Relaxed structures from a DFT study of F on O's site next to a vacancy of Si in SiO2 (P3221)

They can include metastable forms, forms that only their symmetry keeps from distorting, and reference structures, such as a clean host or a free molecule. Many lattices were held, and may come from another functional. Learned potentials proposed many of the starting structures, and made any amorphous part.

A supercell with the defect (1 F, 95 O and 47 Si atoms, charge +1), relaxed in r2SCAN:
143
Lattice="-12.2981 4.2602 0 -2.4596 -12.7805 0 7.3788 4.2602 10.8321" pbc="T T T"
Si -8.508 -6.284 0.001
Si -3.534 -6.242 0.045
Si -1.175 -2.026 0
Si -6.047 -1.99 0.078
O -4.582 -10.315 0.616
O -11.978 -6.017 0.603
O -7.048 -6.017 0.619
O -9.454 -1.678 0.606
O -7.06 2.405 0.565
O -2.063 -6.053 0.672
O -12.017 2.393 0.678
O -4.657 -1.63 0.805
O -11.891 -2.604 0.928
O -2.119 -11.081 1.149
O -2.222 -2.472 1.132
O -9.527 -6.66 1.188
O -4.57 -6.715 1.191
O -7.074 -2.554 1.191
O -9.499 1.697 1.174
O -4.592 1.775 1.17
Si -0.958 -6.546 1.723
Si -3.564 -10.758 1.786
Si -11.01 -6.501 1.806
Si -6.047 -6.501 1.802
Si -8.531 -2.25 1.811
Si -10.971 1.894 1.796
Si -6.07 1.992 1.778
Si -3.608 -2.216 1.886
O -11.338 0.359 2.336
O -11.52 -7.92 2.388
O -6.58 -7.888 2.432
O -0.513 -4.105 2.36
O -9.148 -3.623 2.394
O -1.452 -7.838 2.537
O -4.142 -3.604 2.501
O -6.58 0.629 2.474
O -1.633 0.686 2.523
O -3.445 -9.558 2.86
O -0.728 -5.396 2.919
O -6.042 3.164 2.898
O -11.004 -5.387 2.984
O -6.016 -5.382 2.967
O -8.446 -1.154 2.989
O 1.394 -1.24 2.958
O -3.407 -1.163 3.105
Si -9.995 4.222 3.547
Si -7.581 -8.47 3.561
Si -2.517 -8.46 3.585
Si -10.067 -4.212 3.59
Si -5.096 -4.241 3.638
Si -7.535 0.014 3.624
Si -2.598 0.103 3.666
O -8.521 -7.304 4.16
O -3.472 -7.316 4.193
O -10.975 -3.023 4.207
O 1.365 1.132 4.16
O -3.619 1.23 4.203
O -6.05 -3.104 4.273
O -8.489 1.151 4.252
O -9.066 3.665 4.746
O -1.68 -9.148 4.787
O -4.166 -4.857 4.81
O -9.132 -4.82 4.764
O -6.612 -0.592 4.808
O -4.237 3.705 4.785
O -1.667 -0.316 4.942
F 0.795 -4.829 5.034
Si 1.313 2.223 5.345
Si -3.622 -6.255 5.404
Si -8.577 -6.216 5.359
Si -6.112 -1.987 5.434
Si -8.593 2.273 5.407
Si -3.726 2.313 5.398
Si 1.278 -6.267 5.463
O -7.104 -5.988 5.979
O -2.197 -6.029 6.115
O -9.546 -1.815 6.077
O -4.638 -1.763 6.068
O 2.724 2.437 6.076
O -7.16 2.509 6.107
O -2.264 2.508 6.094
Si -1.259 -0.957 6.329
O 0.267 -1.367 6.395
O 0.237 1.665 6.444
O -4.664 -6.832 6.501
O 2.647 -2.477 6.529
O -7.085 6.018 6.534
O 0.265 -6.844 6.581
O -7.073 -2.479 6.633
O -4.694 1.744 6.551
O -2.169 -2.184 6.802
Si -6.117 -6.536 7.137
Si -1.169 1.978 7.123
Si -1.186 -6.588 7.24
Si -6.139 1.98 7.236
Si 3.769 1.963 7.219
Si -8.548 -2.279 7.254
Si -3.721 -2.219 7.299
Si 1.304 -2.202 7.353
O -1.654 0.332 7.551
O -1.744 -7.99 7.838
O 0.669 -3.595 7.845
O -4.225 4.873 7.769
O -9.046 -3.676 7.876
O -4.099 -3.656 7.884
O -6.634 0.58 7.862
O 3.269 0.569 7.866
O -6.01 -5.424 8.307
O -1.076 -5.492 8.425
O 3.773 -5.409 8.416
O -1.034 2.9 8.42
O -6.019 3.07 8.422
O 3.844 3.074 8.392
O -3.752 -1.071 8.464
O 1.523 -1.236 8.628
Si 2.315 -8.553 9.036
Si -5.075 -4.319 9.006
Si -0.169 -4.307 9.036
Si -2.628 -0.057 8.984
Si -7.563 -0.017 9.046
Si -0.17 4.16 9.032
Si -5.098 4.268 8.987
Si 2.436 0 9.129
O -3.259 1.321 9.45
O -5.987 -3.155 9.647
O -1.155 5.28 9.64
O -6.038 5.393 9.649
O 1.362 -7.418 9.672
O -1.124 -3.206 9.736
O 3.855 -3.095 9.7
O 1.502 1.157 9.747
O -1.611 -0.672 10.046
O -4.079 3.704 10.116
O -4.156 -4.982 10.152
O 0.838 -4.892 10.154
O -6.616 -0.652 10.192
O 0.77 3.614 10.217
O 5.736 3.64 10.196
O 3.425 -0.546 10.276
Si -3.485 2.34 10.716
Si 1.328 -6.279 10.82
Si -6.06 -2.035 10.809
Si -1.157 6.423 10.796
